Relaxed point defects in Sr7W4O19 (C2/m)

Each is one defect in a periodic cell, named by the atoms that it adds and removes. Nearby atoms may have rearranged, and its site needn't be the most stable one. Unless it was free, the lattice is the bulk crystal's, which may come from another functional.

One interstitial C atom (CO57Sr21W12, charge +3, atomic moments summing to 0.9 μB), loosely relaxed in r2SCAN:
91
Lattice="-1.4906 0 10.3359 6.8632 -8.3958 0.0035 6.8632 8.3958 0.0035" pbc="T T T"
O 6.939 -0.141 0.111
O 6.968 -5.475 0.152
Sr 2.743 -2.808 0.812
Sr 9.552 0.074 0.79
Sr 2.687 2.714 0.835
O 9.467 -2.632 1.036
O 2.444 0.031 1.181
O 9.292 2.752 1.168
O 4.954 -4.197 1.326
O 4.958 -1.374 1.348
O 5.006 1.403 1.331
O 11.791 1.453 1.307
O 4.807 4.257 1.367
O 11.808 -1.362 1.494
W 5.998 -5.614 1.826
W 6.026 0.03 1.845
W 6.279 5.564 1.815
O 7.347 4.069 2.209
O 7.486 -6.853 2.301
O 7.628 1.082 2.289
O 7.569 6.857 2.269
O 7.483 -3.948 2.374
W 10.553 -2.747 2.458
O 7.406 -1.717 2.478
W 8.816 2.72 2.949
W 1.964 0.068 2.962
C 7.48 -2.857 3.077
Sr 4.855 -2.796 3.513
Sr 5.231 2.768 3.541
O 9.727 4.191 3.538
O 3.145 4.259 3.511
O 10.05 -1.392 3.588
Sr 12.108 0.111 3.567
O 3.024 1.4 3.581
O 9.944 1.489 3.646
O 5.667 -5.49 3.652
O 2.975 -1.284 3.66
O 5.665 -0.022 3.659
O 5.566 5.557 3.673
O 7.446 -2.909 4.371
O 0.718 0.005 4.428
O 7.579 2.695 4.415
Sr 8.126 -5.511 4.645
Sr 8.134 -0.064 4.635
Sr 8.066 5.649 4.717
Sr 4.108 -5.579 5.68
Sr 4.111 0.029 5.669
Sr 4.101 5.605 5.735
O 4.577 -2.841 5.927
O 11.484 0.115 5.985
O 4.6 2.723 5.954
O 6.524 0.026 6.637
O 6.551 5.584 6.634
O 6.522 -5.612 6.667
O 9.186 -1.32 6.731
O 9.191 -4.234 6.773
Sr 6.939 -2.803 6.847
O 2.322 -1.426 6.79
Sr 0.138 0.044 6.845
O 2.298 1.444 6.771
O 9.187 1.399 6.838
Sr 6.994 2.775 6.821
O 9.168 4.247 6.792
W 3.354 -2.794 7.425
W 10.222 0.025 7.429
W 3.351 2.78 7.42
O 4.708 -1.371 8.109
O 4.714 4.234 8.097
O 4.692 6.912 8.068
O 4.677 -4.264 8.154
O 4.637 1.274 8.194
O 4.67 -6.907 8.254
W 6.117 -0.022 8.425
W 6.112 5.597 8.405
W 6.117 -5.579 8.455
O 7.235 -1.378 8.927
O 7.22 -4.206 8.978
O 0.311 -1.433 9.029
O 0.337 1.437 9.028
O 7.177 1.374 9.002
O 7.189 4.246 9.046
O 2.838 -2.782 9.197
O 9.727 -0.058 9.203
O 2.847 2.808 9.191
Sr 9.496 -2.815 9.268
Sr 9.451 2.832 9.34
Sr 2.608 -0.039 9.36
Sr 5.365 -2.791 10.303
Sr 12.208 0.014 10.303
Sr 5.353 2.772 10.254
O 5.242 5.604 10.323

One interstitial Na atom (NaO57Sr21W12, atomic moments summing to 0.9 μB), loosely relaxed in r2SCAN:
91
Lattice="-1.4906 0 10.3359 6.8632 -8.3958 0.0035 6.8632 8.3958 0.0035" pbc="T T T"
Sr 6.827 -2.812 0.011
O 7.107 5.63 0.019
O 6.924 -5.521 0.06
Sr 2.839 -2.734 0.828
Sr 9.618 -0.017 0.933
Sr 2.712 2.773 0.868
O 2.525 -0.015 1.145
O 9.37 2.656 1.141
O 9.17 -2.948 1.214
O 4.861 -4.358 1.297
O 11.918 -1.549 1.253
O 5.041 -1.417 1.338
O 4.879 1.332 1.291
O 11.929 1.302 1.314
O 5.283 4.126 1.335
W 6.419 5.609 1.8
W 6.055 -5.646 1.89
W 6.059 0.052 1.864
O 7.667 -6.786 2.227
O 7.568 -1.204 2.219
O 7.358 1.502 2.225
O 7.482 7.121 2.243
O 7.837 4.399 2.263
O 7.158 -4.07 2.406
Na 10.888 -2.994 2.446
W 2.011 0.052 2.921
W 8.883 2.742 2.916
W 8.488 -2.768 3.007
Sr 5.089 -2.827 3.492
O 2.989 -1.394 3.549
Sr 12.099 -0.08 3.498
O 9.848 1.287 3.494
Sr 5.285 2.738 3.499
O 9.605 -4.176 3.646
O 9.807 -1.543 3.64
O 3.119 1.326 3.647
O 5.811 5.549 3.635
O 5.653 -5.823 3.684
O 3.132 -4.405 3.696
O 5.673 0.01 3.672
O 0.772 0.085 4.425
O 7.644 2.786 4.431
O 7.386 -2.579 4.527
Sr 8.082 -5.726 4.718
Sr 8.099 -0.016 4.719
Sr 8.18 5.512 4.688
Sr 4.114 5.538 5.626
Sr 4.142 -5.689 5.672
Sr 4.144 -0.059 5.659
O 4.621 -2.777 5.922
O 11.513 -0.001 5.945
O 4.655 2.894 5.924
O 6.558 5.571 6.595
O 6.534 -5.666 6.677
O 2.338 -1.496 6.732
O 6.552 -0.03 6.677
O 9.192 -4.283 6.754
O 9.263 -1.431 6.829
Sr 0.174 -0.004 6.827
O 9.213 1.285 6.754
O 2.41 1.402 6.796
Sr 7.038 2.736 6.829
O 9.254 4.183 6.799
Sr 6.967 -2.808 6.899
W 3.402 -2.819 7.414
W 10.276 -0.038 7.444
W 3.417 2.804 7.414
O 4.8 -4.189 8.111
O 4.672 -1.291 8.119
O 4.801 1.424 8.098
O 4.657 -6.89 8.182
O 4.678 4.351 8.159
O 4.814 6.996 8.157
W 6.207 5.592 8.395
W 6.146 -5.598 8.489
W 6.15 -0.005 8.491
O 0.48 -1.456 8.916
O 7.258 4.178 8.925
O 7.305 -4.266 8.982
O 7.212 -1.405 9.04
O 7.305 1.33 8.994
O 0.363 1.397 9.012
O 2.896 -2.83 9.189
O 9.726 -0.056 9.198
O 2.888 2.795 9.181
Sr 9.534 -2.803 9.422
Sr 2.679 0.043 9.4
Sr 9.507 2.77 9.442
Sr -1.47 0.008 10.314
O 5.361 0.061 10.335
Sr 5.418 2.773 10.298

One interstitial Na atom (NaO114Sr42W24, charge +1), relaxed in r2SCAN:
181
Lattice="-13.7263 0 -0.0069 -5.3726 8.3958 -10.3393 -5.3726 -8.3958 -10.3393" pbc="T T T"
Sr -14.87 -0.001 -19.789
O -21.981 -0.001 -19.553
W -18.373 0.029 -18.819
O -10.157 -1.352 -18.456
O -10.005 1.615 -18.471
O -16.846 -1.181 -18.443
O -17.098 1.547 -18.44
W -22.488 0.008 -17.78
Sr -19.235 -2.804 -17.196
O -21.467 -1.371 -17.161
Sr -12.4 -0.041 -17.17
O -14.631 1.331 -17.166
Sr -19.192 2.735 -17.191
O -14.548 -1.491 -17.055
O -21.421 1.334 -17.104
O -11.915 -2.819 -17.018
O -18.776 0.004 -17.002
O -11.979 2.625 -17.014
O -9.997 0.057 -16.273
O -16.844 2.863 -16.258
O -16.858 -2.731 -16.249
Sr -9.493 -2.813 -16.038
Sr -16.369 -0.058 -15.989
Sr -9.55 2.683 -15.986
Sr -13.497 -2.804 -15.043
Sr -20.326 0.009 -15.029
Sr -13.467 2.779 -14.979
O -19.831 -2.79 -14.793
O -19.852 2.846 -14.796
O -12.98 -0.006 -14.747
O -11.069 -2.784 -14.094
O -8.393 -1.44 -13.973
O -17.912 0.005 -14.021
O -11.074 2.819 -14.014
O -15.263 -4.229 -13.915
O -8.384 -4.147 -13.944
O -15.238 -1.378 -13.861
Sr -10.594 0.032 -13.858
O -15.267 1.337 -13.931
O -8.385 1.448 -13.913
O -15.258 4.234 -13.859
O -8.421 4.169 -13.926
Sr -17.468 -2.774 -13.837
Sr -17.468 2.795 -13.845
W -14.208 -5.571 -13.251
W -7.347 -2.782 -13.3
W -7.353 2.833 -13.283
W -14.213 0.009 -13.245
W -14.225 5.613 -13.237
O -19.746 -4.229 -12.589
O -19.764 -1.313 -12.605
O -19.73 1.393 -12.609
O -12.915 1.498 -12.562
O -12.863 4.204 -12.557
O -19.778 4.299 -12.584
O -12.899 -4.062 -12.507
O -12.846 -1.412 -12.512
W -11.415 -2.773 -12.292
W -18.339 -5.573 -12.225
W -18.336 0.021 -12.211
W -11.463 2.823 -12.196
W -18.322 5.617 -12.229
O -10.331 -4.162 -11.758
O -10.297 -1.402 -11.774
O -17.245 -6.952 -11.667
O -10.337 -7.01 -11.699
O -17.22 -4.208 -11.722
O -17.223 1.385 -11.683
O -10.367 1.44 -11.686
O -17.241 4.232 -11.691
O -10.345 4.182 -11.664
O -17.215 6.981 -11.694
O -10.373 7.038 -11.677
O -17.25 -1.352 -11.642
O -14.742 -5.555 -11.486
O -7.859 -2.778 -11.526
O -14.747 0.026 -11.481
O -7.872 2.811 -11.509
O -14.742 5.622 -11.464
Sr -8.106 -5.599 -11.294
Sr -14.954 -2.772 -11.273
Sr -8.081 0.085 -11.312
Sr -14.958 2.823 -11.252
Sr -8.087 5.623 -11.274
Sr -12.2 -5.613 -10.388
Sr -5.408 -2.79 -10.363
Sr -12.224 0.052 -10.375
O -5.433 0.058 -10.363
Sr -19.098 2.829 -10.371
O -19.091 5.632 -10.354
O -12.21 -8.337 -10.333
O -19.065 -5.499 -10.293
O -11.985 -2.736 -10.319
O -12.229 2.829 -10.342
Sr -12.244 5.619 -10.342
Sr -16.42 -5.636 -9.491
Sr -9.397 -2.722 -9.548
Sr -16.393 0.031 -9.435
Sr -9.496 2.87 -9.446
Sr -16.375 5.617 -9.444
O -9.743 -5.65 -9.182
O -9.708 0.023 -9.179
O -16.585 2.774 -9.222
O -9.73 5.615 -9.195
O -16.791 -2.936 -9.14
O -14.042 -1.523 -9.098
O -14.168 -7.061 -9.035
O -7.234 -7.041 -9.045
O -7.362 -4.306 -9.042
O -13.793 -4.222 -8.989
O -7.226 -1.371 -8.998
O -14.024 1.388 -8.968
O -7.331 1.403 -9.024
O -14.149 4.134 -9.022
O -7.214 4.218 -9.016
O -14.047 7.005 -8.994
O -7.276 6.954 -9.023
W -6.216 -5.639 -8.484
W -12.675 -2.747 -8.543
W -6.201 0.076 -8.488
W -12.993 2.821 -8.465
W -6.141 5.615 -8.493
O -4.81 1.454 -8.155
O -11.241 -3.884 -8.054
O -11.661 -1.195 -8.115
O -4.697 -1.207 -8.144
O -11.433 1.641 -8.102
O -11.691 4.316 -8.126
O -4.648 4.336 -8.13
O -5.075 -4.043 -7.938
Na -15.08 -2.962 -7.9
W -17.118 2.81 -7.456
W -10.216 -5.631 -7.402
W -10.216 0.088 -7.405
W -10.264 5.615 -7.429
W -17.489 -2.751 -7.348
Sr -13.855 -0.032 -6.857
Sr -7.155 -2.803 -6.844
O -9.273 -1.362 -6.791
O -16.103 1.416 -6.839
Sr -7.002 2.835 -6.838
O -16.049 4.133 -6.778
O -9.261 4.209 -6.822
O -16.375 -4.127 -6.692
O -13.299 -2.793 -6.702
O -16.192 -1.496 -6.747
O -6.574 0.049 -6.681
O -9.13 1.368 -6.698
O -13.394 2.799 -6.659
O -9.121 -4.371 -6.64
O -11.465 0.123 -5.915
O -4.611 2.812 -5.928
O -4.865 -2.54 -5.827
Sr -10.943 -2.848 -5.614
Sr -4.145 0.051 -5.641
Sr -10.99 2.799 -5.644
Sr -14.973 -2.799 -4.69
Sr -8.099 -0.004 -4.659
Sr -14.967 2.788 -4.706
O -7.653 -2.759 -4.416
O -14.471 0.042 -4.437
O -7.597 2.892 -4.407
O -12.552 -2.785 -3.695
O -5.701 0.026 -3.68
O -12.559 2.782 -3.688
O -9.903 -1.432 -3.557
O -3.019 -1.351 -3.572
O -3.018 1.367 -3.583
O -9.863 1.458 -3.556
Sr -5.281 -2.779 -3.456
Sr -12.088 0.023 -3.509
Sr -5.206 2.791 -3.526
W -1.978 0.005 -2.924
O -14.363 -1.411 -2.242
O -7.536 -1.298 -2.212
O -7.497 1.403 -2.224
O -14.405 1.489 -2.184
W -6.088 0.024 -1.867
O -2.52 -0.005 -1.163
Sr -9.582 0.014 -0.919
Sr -13.719 -0.004 -0.035

One interstitial P atom (O57PSr21W12, charge -1), loosely relaxed in r2SCAN:
91
Lattice="-1.4906 0 10.3359 6.8632 -8.3958 0.0035 6.8632 8.3958 0.0035" pbc="T T T"
O 6.896 -5.583 0.017
Sr 0.02 0.014 0.053
Sr 9.478 -0.012 0.77
Sr 2.786 -2.884 0.893
Sr 2.814 2.932 0.888
O 2.447 0.002 0.996
O 9.47 -2.62 1.169
O 9.504 2.579 1.166
O 5.05 4.24 1.162
O 5.02 -4.262 1.258
O 4.993 1.355 1.322
O 4.988 -1.39 1.367
O 11.951 -1.393 1.468
O 12.029 1.393 1.46
W 6.179 -5.56 1.921
W 6.1 -0.005 1.876
W 6.162 5.585 1.876
O 7.506 4.03 2.006
O 7.461 -3.997 2.095
O 7.56 -1.278 2.243
O 7.509 1.32 2.239
O 7.745 6.569 2.219
O 7.844 -6.54 2.277
W 2.27 0.057 2.824
W 8.804 -2.804 2.886
W 8.806 2.82 2.856
O 2.993 -4.177 3.396
Sr 5.282 2.817 3.45
O 2.995 4.197 3.407
Sr 5.238 -2.805 3.496
Sr 11.544 -0.02 3.468
O 3.247 1.402 3.555
O 5.693 5.281 3.609
O 5.725 -5.342 3.684
O 3.075 -1.31 3.689
O 5.692 -0.025 3.684
O 9.785 1.516 3.736
O 9.795 -1.53 3.792
P 0.364 0.269 4.105
O 7.581 -2.85 4.433
O 7.603 2.874 4.418
Sr 8.2 -5.477 4.744
Sr 8.052 0.004 4.677
Sr 8.132 5.496 4.726
O 6.68 7.358 4.879
Sr 4.157 -5.593 5.678
Sr 4.136 0.034 5.672
Sr 4.257 5.629 5.675
O 4.625 -2.821 5.912
O 11.34 0.251 5.932
O 4.628 2.827 5.899
O 6.555 -0.007 6.63
O 6.552 -5.528 6.711
O 2.347 -1.45 6.741
O 2.362 1.477 6.744
O 6.577 5.295 6.723
O 9.245 -4.184 6.777
Sr 7.021 -2.812 6.843
O 9.212 -1.326 6.791
O 9.243 4.214 6.801
Sr 7.011 2.803 6.857
Sr 0.009 0.087 6.967
O 9.158 1.413 6.952
W 3.393 -2.788 7.409
W 10.237 0.031 7.445
W 3.409 2.832 7.411
O 4.818 6.966 7.919
O 4.705 -1.317 8.072
O 4.749 1.359 8.066
O 4.741 -6.929 8.19
O 4.738 -4.202 8.164
O 4.678 4.234 8.19
W 6.126 -0.002 8.431
W 6.164 -5.555 8.532
W 6.174 5.58 8.5
O 0.434 -1.437 8.93
O 7.232 -1.372 8.969
O 7.235 1.348 9.007
O 0.416 1.471 9.023
O 7.283 -4.186 9.06
O 7.235 4.212 9.144
O 2.872 -2.749 9.181
O 2.859 2.699 9.164
O 9.816 -0.077 9.269
Sr 9.592 -2.757 9.434
Sr 2.633 0.023 9.393
Sr 9.585 2.784 9.443
O 5.312 5.743 10.248
Sr 5.323 -2.768 10.309
O 5.359 -0.024 10.321
Sr 5.311 2.759 10.29

One interstitial P atom (O57PSr21W12, charge +1), loosely relaxed in r2SCAN:
91
Lattice="-1.4906 0 10.3359 6.8632 -8.3958 0.0035 6.8632 8.3958 0.0035" pbc="T T T"
O 6.942 -5.57 0.077
Sr 9.588 0.138 0.785
Sr 2.722 2.667 0.82
O 9.369 -2.881 0.909
Sr 2.781 -2.779 0.9
O 2.508 -0.029 1.157
O 9.387 2.833 1.16
O 4.964 1.382 1.261
O 11.802 1.413 1.251
O 5.099 -4.208 1.396
O 5.111 -1.397 1.382
O 11.542 -1.514 1.563
O 4.757 4.319 1.569
W 6.054 -5.684 1.863
W 6.116 0.042 1.899
W 6.207 5.627 1.859
O 7.516 4.37 2.12
O 7.371 7.032 2.113
O 7.382 -7.144 2.204
O 7.279 1.75 2.225
O 7.78 -0.683 2.253
O 7.782 -4.688 2.454
W 10.174 -2.822 2.573
P 7.734 -3.076 2.852
W 1.933 0.045 2.913
W 8.787 2.765 2.911
O 2.961 -4.232 3.55
Sr 4.947 -2.778 3.53
O 2.899 -1.404 3.505
Sr 12.104 0.035 3.537
O 9.781 1.393 3.54
Sr 5.264 2.726 3.523
O 2.975 1.365 3.563
O 5.63 -5.694 3.661
O 5.645 0.033 3.695
O 3.26 4.184 3.743
O 5.704 5.622 3.692
O 10.069 -1.453 3.766
O 7.364 -3.01 4.428
O 0.744 -0.075 4.446
O 7.617 2.978 4.461
Sr 8.124 -0.144 4.672
Sr 8.111 5.57 4.747
Sr 8.135 -5.587 4.765
Sr 4.062 -5.603 5.652
Sr 4.09 0.002 5.686
Sr 4.169 5.56 5.755
O 4.531 -2.806 5.942
O 11.473 0.134 5.939
O 4.593 2.763 5.927
O 6.491 -0.009 6.634
O 6.465 -5.637 6.65
O 9.214 -1.369 6.745
O 6.601 5.565 6.702
O 9.183 -4.252 6.768
Sr 6.927 -2.812 6.838
O 2.296 -1.449 6.82
O 9.151 1.343 6.766
O 2.306 1.431 6.786
Sr 6.981 2.791 6.832
Sr 0.132 -0.013 6.853
O 9.184 4.214 6.888
W 10.228 0.015 7.4
W 3.368 2.779 7.414
W 3.355 -2.788 7.472
O 4.768 6.989 8.016
O 4.666 -1.331 8.129
O 4.68 1.359 8.102
O 4.695 4.278 8.064
O 4.604 -6.871 8.194
O 4.71 -4.207 8.169
W 6.105 -5.593 8.46
W 6.119 0.012 8.458
W 6.102 5.597 8.465
O 7.238 -4.241 8.926
O 7.215 -1.369 8.945
O 0.327 1.401 8.98
O 7.238 1.391 8.955
O 0.309 -1.46 9.117
O 7.143 4.241 9.125
O 9.74 -0.1 9.178
O 2.867 2.847 9.193
O 2.839 -2.792 9.255
Sr 9.466 -2.798 9.306
Sr 9.482 2.858 9.383
Sr 2.684 -0.002 9.457
Sr 5.375 -2.762 10.303
Sr 12.195 0.032 10.269
O 5.372 0.065 10.301
Sr 5.291 2.77 10.293
O 5.059 5.64 10.298

One interstitial P atom (O57PSr21W12, charge +3), loosely relaxed in r2SCAN:
91
Lattice="-1.4906 0 10.3359 6.8632 -8.3958 0.0035 6.8632 8.3958 0.0035" pbc="T T T"
O 6.713 0.003 0.028
O 6.919 -5.657 0.108
O 6.921 5.662 0.108
Sr 2.688 -2.863 0.811
Sr 2.688 2.863 0.814
Sr 9.654 0.002 0.854
O 2.601 -0.01 0.965
O 9.308 -2.823 1.181
O 9.307 2.821 1.18
O 4.955 -4.195 1.338
O 11.801 -1.446 1.329
O 11.811 1.438 1.333
O 4.964 4.189 1.338
O 4.804 -1.286 1.524
O 4.794 1.28 1.525
W 6.009 -5.559 1.842
W 6.265 0.001 1.845
W 6.01 5.56 1.841
O 7.422 -1.382 2.234
O 7.405 1.4 2.232
O 7.439 -7.118 2.312
O 7.525 -4.34 2.301
O 7.539 4.358 2.302
O 7.414 7.144 2.313
W 3.465 -0.004 2.585
W 8.849 -2.873 2.963
P 1.125 0.007 3.003
W 8.848 2.873 2.962
Sr 11.839 -0.002 3.513
O 9.795 1.425 3.545
O 3.071 -4.253 3.626
Sr 5.282 -2.858 3.564
O 9.803 -1.433 3.553
Sr 5.279 2.855 3.563
O 3.066 4.245 3.621
O 5.667 -5.64 3.663
O 3.232 -1.464 3.673
O 5.552 -0.003 3.669
O 3.233 1.454 3.68
O 5.666 5.637 3.663
O 7.624 -2.805 4.448
O 7.622 2.811 4.447
O 0.602 0.009 4.457
Sr 8.126 -5.612 4.705
Sr 8.105 -0.003 4.738
Sr 8.125 5.61 4.703
Sr 4.118 -5.598 5.685
Sr 4.117 5.596 5.684
Sr 4.144 -0.001 5.786
O 11.44 0.002 5.927
O 4.628 -2.882 5.987
O 4.626 2.885 5.987
O 6.527 -5.557 6.66
O 6.585 -0.001 6.667
O 6.526 5.556 6.659
O 9.183 -4.226 6.817
O 2.341 -1.458 6.771
O 9.187 -1.362 6.807
O 9.186 1.361 6.804
O 2.342 1.456 6.775
O 9.185 4.225 6.816
Sr 7.01 -2.812 6.861
Sr 0.09 0.001 6.875
Sr 7.01 2.812 6.859
W 3.37 -2.819 7.438
W 10.231 0.001 7.435
W 3.37 2.82 7.44
O 4.709 -6.948 8.126
O 4.729 -1.337 8.105
O 4.734 1.342 8.103
O 4.713 6.954 8.126
O 4.663 -4.295 8.222
O 4.659 4.301 8.222
W 6.131 0.001 8.434
W 6.122 5.603 8.45
W 6.122 -5.601 8.452
O 7.207 -4.22 9.023
O 0.364 -1.432 8.973
O 0.362 1.432 8.977
O 7.205 4.22 9.021
O 7.192 -1.354 9.084
O 7.195 1.354 9.083
O 2.878 -2.752 9.218
O 9.724 0.001 9.212
O 2.878 2.75 9.22
Sr 2.649 0.001 9.32
Sr 9.475 -2.77 9.375
Sr 9.476 2.773 9.373
Sr 5.367 -2.838 10.295
Sr 12.214 0 10.288
Sr 5.369 2.839 10.293

One interstitial P atom (O57PSr21W12, charge +5), loosely relaxed in r2SCAN:
91
Lattice="-1.4906 0 10.3359 6.8632 -8.3958 0.0035 6.8632 8.3958 0.0035" pbc="T T T"
O 6.83 -5.625 0.037
O 6.833 0.024 0.039
O 6.853 5.595 0.015
Sr 2.902 -2.801 0.761
Sr 9.578 0.019 0.837
Sr 2.715 2.776 0.834
O 2.463 -0.033 1.175
O 9.325 2.833 1.179
O 5.002 -4.248 1.336
O 9.624 -2.8 1.282
O 5.001 -1.35 1.335
O 11.789 1.337 1.373
O 4.928 1.461 1.37
O 11.71 -1.601 1.531
O 4.847 4.399 1.528
W 6.009 -5.704 1.819
W 6.01 0.104 1.819
W 6.475 5.596 1.758
O 7.539 -6.894 2.226
O 7.519 -4.191 2.198
O 7.515 -1.412 2.2
O 7.542 1.291 2.226
O 7.454 4.209 2.316
O 7.454 6.984 2.314
P 10.858 -2.799 2.41
W 8.363 -2.801 2.939
W 2.041 0.111 2.955
W 8.904 2.685 2.959
O 9.995 -1.624 3.347
O 3.133 4.421 3.343
Sr 5.026 -2.799 3.491
O 5.338 5.597 3.515
O 2.992 -4.283 3.581
O 2.991 -1.318 3.579
O 5.738 -0.043 3.65
Sr 12.141 0.02 3.566
O 3.092 1.432 3.58
O 9.956 1.365 3.584
Sr 5.277 2.777 3.564
O 5.738 -5.555 3.65
O 0.794 0.091 4.426
O 7.658 2.706 4.429
O 7.616 -2.803 4.564
Sr 8.124 -5.655 4.765
Sr 8.124 0.055 4.763
Sr 8.241 5.596 4.767
Sr 4.168 -5.605 5.684
Sr 4.168 0.005 5.684
Sr 4.092 5.596 5.741
O 4.599 -2.8 5.89
O 11.474 -0.028 5.931
O 4.611 2.82 5.928
O 6.584 5.596 6.557
O 6.573 -5.607 6.674
O 6.573 0.007 6.674
O 9.197 -4.244 6.798
O 2.349 -1.441 6.77
O 9.196 -1.356 6.797
Sr 0.152 0.029 6.832
O 2.359 1.432 6.812
O 9.223 1.364 6.814
Sr 7.015 2.766 6.835
O 9.213 4.238 6.773
Sr 6.924 -2.8 6.943
W 3.399 -2.799 7.398
W 10.256 -0.006 7.435
W 3.394 2.801 7.432
O 4.733 -6.945 8.132
O 4.738 -4.247 8.092
O 4.738 -1.354 8.093
O 4.733 1.343 8.133
O 4.751 4.28 8.1
O 4.75 6.91 8.101
W 6.175 5.596 8.326
W 6.146 -5.595 8.462
W 6.147 -0.006 8.462
O 0.361 -1.445 8.997
O 0.39 1.435 9.019
O 7.253 1.361 9.022
O 7.225 4.241 8.999
O 7.213 -4.227 9.076
O 7.215 -1.373 9.075
O 2.898 -2.801 9.18
O 9.788 -0.056 9.221
O 2.924 2.852 9.218
Sr 9.49 -2.8 9.291
Sr 2.632 0.019 9.318
Sr 9.495 2.776 9.321
Sr 5.236 -2.799 10.227
Sr -1.424 0.064 10.234
Sr 5.441 2.732 10.237

One interstitial P atom (O57PSr21W12, atomic moments summing to 0.6 μB), loosely relaxed in r2SCAN:
91
Lattice="-1.4906 0 10.3359 6.8632 -8.3958 0.0035 6.8632 8.3958 0.0035" pbc="T T T"
O 6.882 -5.486 0.01
Sr 6.837 -2.767 0.003
Sr 13.71 0.002 0.034
Sr 2.792 -2.866 0.844
Sr 9.542 0.013 0.829
O 2.516 -0.111 0.886
Sr 2.747 2.874 0.878
O 9.448 2.675 1.147
O 9.424 -2.741 1.156
O 5.072 4.225 1.234
O 5.011 -4.246 1.325
O 4.936 1.329 1.329
O 11.912 1.426 1.324
O 5.056 -1.414 1.368
O 11.89 -1.418 1.456
W 6.15 -5.605 1.864
W 6.095 0.012 1.864
W 6.145 5.585 1.864
O 7.641 -6.893 2.097
O 7.648 4.277 2.066
O 7.513 -4.157 2.234
O 7.438 1.436 2.204
O 7.609 -1.251 2.253
O 7.611 6.933 2.265
W 2.214 -0.089 2.688
W 8.859 -2.774 2.907
W 8.836 2.805 2.878
O 3.069 -4.285 3.54
Sr 5.272 -2.849 3.493
O 3.152 -1.412 3.477
Sr 11.79 0.066 3.464
O 3.064 1.324 3.479
Sr 5.233 2.791 3.478
O 3.041 4.247 3.516
O 9.791 1.415 3.6
O 5.724 5.3 3.615
O 5.727 -5.585 3.665
O 9.908 -1.476 3.675
O 5.697 0.005 3.68
O 7.629 -2.784 4.445
O 7.603 2.873 4.396
P 0.734 0.222 4.53
Sr 8.075 -0.027 4.666
Sr 8.132 5.46 4.714
Sr 8.138 -5.376 4.755
O 6.679 7.387 4.904
Sr 4.117 0.023 5.648
Sr 4.129 -5.59 5.67
Sr 4.231 5.622 5.65
O 4.632 -2.806 5.908
O 11.338 0.266 5.914
O 4.604 2.813 5.912
O 6.55 0.016 6.645
O 6.536 -5.489 6.701
O 2.35 -1.448 6.719
O 9.201 -1.314 6.742
O 6.563 5.282 6.7
O 9.236 -4.185 6.79
O 2.368 1.454 6.836
Sr 7 2.783 6.847
O 9.233 4.228 6.796
Sr 7.007 -2.753 6.86
O 9.157 1.424 6.939
Sr -0.129 0.1 7.113
W 3.39 -2.778 7.404
W 10.22 0.03 7.427
W 3.395 2.831 7.441
O 4.799 6.959 7.911
O 4.711 -1.308 8.081
O 4.762 1.394 8.115
O 4.741 -6.927 8.198
O 4.714 -4.201 8.153
O 4.671 4.253 8.214
W 6.148 -5.509 8.515
W 6.136 0.019 8.453
W 6.161 5.557 8.472
O 0.418 -1.462 8.907
O 7.276 -4.153 9.032
O 7.236 -1.355 8.998
O 7.264 1.356 9.018
O 0.389 1.519 9.064
O 7.228 4.202 9.119
O 2.87 -2.74 9.177
O 9.799 -0.101 9.236
O 2.852 2.757 9.201
Sr 2.666 0.037 9.322
Sr 9.563 -2.777 9.427
Sr 9.551 2.794 9.415
O 5.369 0.006 10.335
Sr 5.363 2.777 10.325
O 5.339 5.755 10.289

One interstitial P atom (O57PSr21W12, charge +2, atomic moments summing to 0.6 μB), loosely relaxed in r2SCAN:
91
Lattice="-1.4906 0 10.3359 6.8632 -8.3958 0.0035 6.8632 8.3958 0.0035" pbc="T T T"
Sr 6.843 -2.811 0.035
O 6.795 0.144 0.033
O 6.868 -5.634 0.07
Sr 2.836 -2.805 0.898
Sr 9.564 0.028 0.984
O 4.841 3.996 1.049
O 9.316 -2.924 1.161
O 2.441 0.009 1.211
O 9.448 2.73 1.225
O 4.924 -4.253 1.335
O 11.868 -1.538 1.282
O 5.02 -1.394 1.328
Sr 2.283 2.763 1.256
O 11.809 1.379 1.366
O 4.934 1.299 1.717
W 6.234 5.59 1.773
W 5.983 -5.611 1.917
W 6.117 -0.039 1.955
O 7.572 6.768 2.127
O 7.553 -1.416 2.151
O 7.379 4.049 2.153
O 7.39 -7.045 2.34
O 7.401 -4.282 2.341
O 7.595 1.234 2.329
W 8.839 -2.772 2.929
W 1.976 -0.002 2.991
W 8.857 2.765 2.997
Sr 5.279 2.905 3.447
O 2.968 -4.189 3.522
Sr 5.248 -2.808 3.527
O 9.907 -1.411 3.524
Sr 12.075 0.005 3.506
O 2.999 4.228 3.539
O 5.658 5.477 3.536
O 3.032 -1.363 3.582
O 5.588 -5.62 3.716
O 2.935 1.363 3.664
O 9.917 1.469 3.698
O 5.783 -0.25 3.768
O 0.695 -0.227 4.405
O 7.64 -2.754 4.451
O 7.627 2.828 4.459
Sr 8.044 -5.504 4.701
Sr 8.115 -0.006 4.748
Sr 8.127 5.61 4.722
Sr 4.17 -0.059 5.644
Sr 4.189 5.77 5.603
Sr 4.15 -5.547 5.722
O 4.747 2.536 5.742
O 11.508 -0.062 5.936
O 4.656 -2.819 5.959
O 2.555 4.149 6.447
O 6.607 5.881 6.625
O 6.569 -5.537 6.684
O 6.5 0.09 6.724
O 2.392 1.513 6.732
O 9.183 4.306 6.726
O 2.402 -1.398 6.832
O 9.198 -1.311 6.817
Sr 0.203 0.06 6.848
O 9.29 1.403 6.816
Sr 7.098 2.772 6.841
Sr 7.036 -2.739 6.852
W 3.597 2.821 7.138
W 3.402 -2.803 7.438
W 10.3 0.022 7.446
O 5.048 4.116 7.753
O 4.862 -7.058 8.122
O 4.602 -4.38 8.138
O 4.775 -1.376 8.15
O 4.592 1.414 8.196
O 4.632 6.822 8.173
W 6.173 5.629 8.395
W 6.179 -5.567 8.492
W 6.088 0.026 8.535
O 2.888 3.534 8.903
O 7.14 -4.103 8.969
O 7.285 1.382 8.969
O 0.485 1.533 9.042
O 7.369 4.323 8.961
O 0.321 -1.374 9.056
O 7.215 -1.288 9.115
O 2.896 -2.759 9.211
O 9.764 0.067 9.219
Sr 9.58 2.747 9.414
Sr 9.383 -2.518 9.477
Sr 2.634 -0.105 9.473
Sr 5.388 -8.346 10.318
P 3.172 2.815 10.283
Sr 5.912 2.824 10.304
O 5.324 5.388 10.256
